Relaxed surfaces of PrMnCoSi2 (I-4m2)

Miller indices refer to the conventional cell with roughly a = 4.0 Å, c = 10.3 Å. A slab's termination, or an adsorbate's site, needn't be the most stable one. Unless it was free, the lattice is the bulk crystal's, which may come from another functional.

A (001) slab (4 Co, 4 Mn, 4 Pr and 8 Si atoms), relaxed in r2SCAN:
20
Lattice="5.7115 0 0 0 5.7115 0 0 0 25.8227" pbc="T T F"
Pr 2.856 0 8.061
Si 0 0 9.109
Si 2.856 2.856 9.109
Mn 4.317 1.462 10.335
Mn 1.394 4.25 10.335
Co 1.428 1.428 10.379
Co 4.284 4.283 10.379
Si 2.856 0 11.612
Si 0 2.856 11.666
Pr 0 0 12.911
Pr 2.856 2.856 12.911
Si 2.856 0 14.157
Si 0 2.856 14.211
Co 4.283 1.428 15.444
Co 1.428 4.284 15.444
Mn 1.462 1.394 15.487
Mn 4.25 4.317 15.487
Si 0 0 16.713
Si 2.856 2.856 16.713
Pr 0 2.856 17.761

A (001) slab (2 Co, 2 Mn, 2 Pr and 4 Si atoms, net moment 0.4 μB), relaxed in r2SCAN with the first 5 atoms held:
10
Lattice="4.0386 0 0 0 4.0386 0 0 0 24.5421" pbc="T T F"
Mn 2.019 0 10.346
Co 0 2.019 10.346
Si 2.019 2.019 11.631
Pr 0 0 12.911
Si 2.019 2.019 14.192
Pr 2.019 2.019 7.979
Si 0 0 9.042
Co 2.019 0 15.346
Mn 0 2.019 15.467
Si 0 0 16.496

A (103) slab (8 Co, 8 Mn, 8 Pr and 16 Si atoms), relaxed in r2SCAN with the first 20 atoms held:
40
Lattice="4.0386 0 0 0 15.8782 0 0 0 24.6961" pbc="T T F"
Mn 2.019 4.74 10.39
Mn 0 12.679 10.39
Si 2.019 2.369 10.715
Si 0 10.308 10.715
Pr 0 0 11.043
Pr 2.019 7.939 11.043
Si 0 5.571 11.371
Si 2.019 13.51 11.371
Co 0 3.199 11.695
Co 2.019 11.138 11.695
Mn 2.019 1.658 13.001
Mn 0 9.597 13.001
Si 0 7.226 13.325
Si 2.019 15.165 13.325
Pr 2.019 4.857 13.653
Pr 0 12.797 13.653
Si 0 2.489 13.981
Si 2.019 10.428 13.981
Co 0 0.117 14.306
Co 2.019 8.057 14.306
Mn 2.019 7.767 7.815
Mn 0 15.707 7.815
Si 2.019 5.446 8.144
Si 0 13.385 8.144
Pr 0 3.172 8.484
Pr 2.019 11.111 8.484
Si 2.019 0.748 8.759
Si 0 8.688 8.759
Co 0 6.303 9.098
Co 2.019 14.242 9.098
Mn 0 6.494 15.643
Mn 2.019 14.433 15.643
Si 0 4.07 15.968
Si 2.019 12.009 15.968
Pr 2.019 1.736 16.217
Pr 0 9.675 16.217
Si 2.019 7.354 16.522
Si 0 15.293 16.522
Co 2.019 5.043 16.613
Co 0 12.982 16.613

A (104) slab (10 Co, 10 Mn, 10 Pr and 20 Si atoms, net moment 0.4 μB), relaxed in r2SCAN with the first 15 atoms held:
50
Lattice="4.0386 0 0 0 19.1388 0 0 0 26.3919" pbc="T T F"
Co 0 3.08 12.113
Si 0 5.474 12.115
Pr 2.019 7.865 12.113
Si 0 10.256 12.111
Mn 0 12.65 12.113
Mn 2.019 1.376 13.196
Co 2.019 10.945 13.196
Si 2.019 13.339 13.198
Pr 0 15.73 13.196
Si 2.019 18.121 13.194
Si 0 2.065 14.281
Pr 2.019 4.456 14.279
Si 0 6.847 14.277
Mn 0 9.241 14.279
Co 0 18.81 14.279
Mn 0 0.234 7.828
Si 0 17.021 7.834
Pr 2.019 14.838 7.943
Si 2.019 1.043 8.872
Pr 0 3.48 8.933
Si 2.019 5.76 8.928
Mn 2.019 8.103 8.891
Co 2.019 17.749 8.886
Si 0 8.902 9.944
Si 0 13.645 9.903
Co 0 6.497 9.969
Pr 2.019 11.308 10.029
Mn 0 16.041 10.004
Pr 0 0 11.036
Si 2.019 2.397 11.025
Co 2.019 14.345 11.025
Si 2.019 16.745 11.048
Mn 2.019 4.77 11.07
Co 2.019 7.55 15.307
Si 2.019 14.736 15.35
Si 2.019 9.93 15.398
Pr 0 12.315 15.363
Mn 2.019 17.117 15.404
Co 0 15.426 16.309
Pr 2.019 1.008 16.4
Si 0 17.766 16.41
Si 0 3.365 16.472
Mn 0 5.815 16.464
Co 2.019 4.259 17.223
Si 2.019 6.564 17.432
Pr 0 8.896 17.49
Mn 2.019 13.738 17.486
Si 2.019 11.271 17.578
Co 0 12.143 18.29
Si 0 14.425 18.328

A (105) slab (12 Co, 12 Mn, 12 Pr and 24 Si atoms, net moment 0.5 μB), relaxed in r2SCAN with the first 26 atoms held:
60
Lattice="4.0386 0 0 0 22.6514 0 0 0 28.1418" pbc="T T F"
Si 0 6.505 11.666
Si 2.019 17.831 11.666
Mn 0 8.888 11.897
Mn 2.019 20.214 11.897
Co 2.019 7.088 12.812
Co 0 18.413 12.812
Si 2.019 9.47 13.043
Si 0 20.796 13.043
Pr 2.019 0.525 13.269
Pr 0 11.85 13.269
Si 0 2.905 13.496
Si 2.019 14.231 13.496
Mn 0 5.287 13.727
Mn 2.019 16.613 13.727
Co 2.019 3.487 14.642
Co 0 14.813 14.642
Si 2.019 5.87 14.872
Si 0 17.195 14.872
Pr 0 8.25 15.099
Pr 2.019 19.576 15.099
Si 2.019 10.63 15.326
Si 0 21.956 15.326
Mn 0 1.687 15.557
Mn 2.019 13.013 15.557
Co 0 11.213 16.471
Co 2.019 22.538 16.471
Pr 0 0.126 7.949
Si 2.019 2.306 8.051
Mn 2.019 4.65 8.274
Co 0 2.935 9.167
Si 0 5.361 9.389
Pr 2.019 7.783 9.677
Pr 0 19.133 9.801
Si 2.019 21.404 9.8
Si 0 10.069 9.861
Mn 2.019 1.127 10.119
Mn 0 12.401 10.081
Co 2.019 10.694 10.993
Co 0 21.987 10.964
Si 0 1.732 11.222
Si 2.019 13.092 11.21
Pr 2.019 4.117 11.444
Pr 0 15.478 11.532
Si 2.019 2.222 16.652
Si 0 13.585 16.745
Pr 0 4.598 16.874
Pr 2.019 15.97 16.928
Si 2.019 6.948 17.175
Si 0 18.396 17.167
Mn 2.019 9.389 17.416
Mn 0 20.772 17.404
Co 0 7.756 18.02
Co 2.019 18.947 18.153
Si 2.019 21.22 18.362
Si 0 10.026 18.473
Pr 2.019 12.359 18.735
Si 0 14.717 19.033
Mn 0 17.177 19.191
Co 2.019 15.53 19.818
Si 2.019 17.798 20.094
